Relaxed structures: In0.1875Ga0.8125As/AlAs0.5P0.5 on GaAs(001)

Each layer is strained to the substrate's lattice, and an alloy is one quasirandom cell.

A superlattice of the two layers (Al24As38Ga20In4P10), relaxed in r2SCAN:
96
Lattice="7.9917 0 0 0 7.9917 0 0 0 33.8437" pbc="T T T"
Ga 3.996 4.035 0.72
Ga 3.987 7.95 0.708
Ga 0 4.001 0.796
In 0.011 7.99 0.783
As 2.034 4.004 2.183
As 5.959 4.004 2.181
As 5.869 7.985 2.242
As 2.126 7.985 2.26
Ga 2.067 2.015 3.622
Ga 5.925 2.011 3.615
Ga 2.057 5.978 3.637
Ga 5.936 5.983 3.632
As 7.99 1.997 4.908
As 7.991 5.995 4.93
As 3.998 2.009 5.14
As 3.998 5.983 5.143
In 0 0.006 6.553
Ga 3.996 0 6.574
In -0.001 3.99 6.552
Ga 3.997 3.996 6.567
As 2.088 0.001 8.094
As 5.904 0.001 8.094
As 2.101 3.994 8.073
As 5.891 3.994 8.072
Ga 2.054 2.01 9.493
Ga 5.938 2.011 9.491
Ga 2.053 5.981 9.491
Ga 5.939 5.98 9.489
As 7.991 2.084 10.815
As 7.991 5.908 10.815
As 3.998 1.994 10.981
As 3.998 5.997 10.982
In 7.984 0 12.344
Ga 0 3.996 12.324
Ga 4.001 0.001 12.405
Ga 3.996 3.995 12.388
As 1.983 3.994 13.779
As 6.009 3.994 13.781
As 2.072 0.002 13.873
As 5.918 0.001 13.895
Ga 2.003 2.019 15.237
Ga 2.008 5.973 15.228
Ga 5.984 5.961 15.245
Ga 5.988 2.031 15.252
As 0.008 5.981 16.642
As 0.007 2.01 16.662
As 3.988 2.029 16.666
As 3.988 5.962 16.664
Al 3.992 0 18.032
Al 0.002 7.981 18.047
Al 0.041 4.006 18.087
Al 3.955 3.996 18.105
P 1.997 4.004 19.455
As 5.995 4.004 19.466
As 2.004 7.984 19.456
As 5.986 7.982 19.454
Al 1.998 2.047 20.809
Al 2.034 5.945 20.841
Al 5.993 1.997 20.858
Al 5.954 5.993 20.89
As 0.016 2.012 22.246
As 3.98 2.011 22.243
As 0.014 5.98 22.241
P 3.978 5.977 22.226
Al 3.992 4.046 23.626
Al 3.946 7.939 23.58
Al 0.05 7.988 23.631
Al 0.002 4 23.676
P 2.013 4.011 24.971
P 5.978 4.012 24.97
P 2.013 7.976 24.968
As 5.98 7.977 24.965
Al 2.044 1.998 26.265
Al 5.946 2.044 26.309
Al 2 5.993 26.309
Al 5.992 5.949 26.353
P 3.979 2.004 27.645
P 3.98 5.988 27.644
As 0.015 2.01 27.655
P 0.016 5.98 27.65
Al 0.052 4.046 29.039
Al 3.944 4 28.964
Al 0.004 7.94 29
Al 3.992 7.989 28.956
P 2.031 4.014 30.372
As 5.962 4.013 30.351
As 2.012 7.976 30.399
As 5.98 7.974 30.394
Al 2.013 2.057 31.727
Al 5.982 2.019 31.758
Al 2.064 5.937 31.781
Al 5.928 5.972 31.812
As 0.009 2.1 33.116
As 0.008 5.893 33.113
As 3.989 2.004 33.173
P 3.988 5.985 33.189
